Relaxed crystal structures

Sr9In3O2 (P-3m1), relaxed in r2SCAN:
{"group": "P-3m1", "cell": {"a": 7.467, "c": 9.16}, "sites": [["Sr", "3e", 0.5, 0, 0], ["Sr", "6i", 0.1735, 0.8265, 0.3228], ["In", "1a", 0, 0, 0], ["In", "2d", "1/3", "2/3", 0.6641], ["O", "2d", "1/3", "2/3", 0.1649]]}

Sc3InO (Pm-3m), relaxed in r2SCAN:
{"group": "Pm-3m", "cell": {"a": 4.434}, "sites": [["Sc", "3c", 0, 0.5, 0.5], ["In", "1a", 0, 0, 0], ["O", "1b", 0.5, 0.5, 0.5]]}

Hf3InO (Pm-3m), relaxed in r2SCAN:
{"group": "Pm-3m", "cell": {"a": 4.455}, "sites": [["Hf", "3c", 0, 0.5, 0.5], ["In", "1a", 0, 0, 0], ["O", "1b", 0.5, 0.5, 0.5]]}

Sc2InO (P63/mmc), relaxed in r2SCAN:
{"group": "P6_3/mmc", "cell": {"a": 3.275, "c": 14.438}, "sites": [["Sc", "4f", "1/3", "2/3", 0.0821], ["In", "2d", "1/3", "2/3", 0.75], ["O", "2a", 0, 0, 0]]}

Sc6In2O (P-3m1), relaxed in r2SCAN:
{"group": "P-3m1", "cell": {"a": 6.337, "c": 5.213}, "sites": [["Sc", "6i", 0.8336, 0.1664, 0.2482], ["In", "2d", "1/3", "2/3", 0.2522], ["O", "1a", 0, 0, 0]]}

Lu3InO (Pm-3m), relaxed in r2SCAN:
{"group": "Pm-3m", "cell": {"a": 4.637}, "sites": [["Lu", "3c", 0, 0.5, 0.5], ["In", "1a", 0, 0, 0], ["O", "1b", 0.5, 0.5, 0.5]]}

SrPtIn2 (Cmcm), relaxed in r2SCAN:
{"group": "Cmcm", "cell": {"a": 4.492, "b": 11.007, "c": 7.953}, "sites": [["Sr", "4c", 0, 0.0606, 0.25], ["Pt", "4c", 0, 0.7795, 0.25], ["In", "8f", 0, 0.3469, 0.0542]]}

Sc3InO (P63/mmc), relaxed in r2SCAN:
{"group": "P6_3/mmc", "cell": {"a": 6.286, "c": 15.437}, "sites": [["Sc", "6h", 0.5018, 0.0036, 0.25], ["Sc", "12k", 0.8344, 0.6688, 0.0832], ["In", "2b", 0, 0, 0.25], ["In", "4f", "1/3", "2/3", 0.0844], ["O", "2a", 0, 0, 0], ["O", "4f", "1/3", "2/3", 0.8379]]}

Sc3InO (P63/mmc), relaxed in r2SCAN:
{"group": "P6_3/mmc", "cell": {"a": 6.298, "c": 5.239}, "sites": [["Sc", "6h", 0.8354, 0.6708, 0.25], ["In", "2c", "1/3", "2/3", 0.25], ["O", "2a", 0, 0, 0]]}
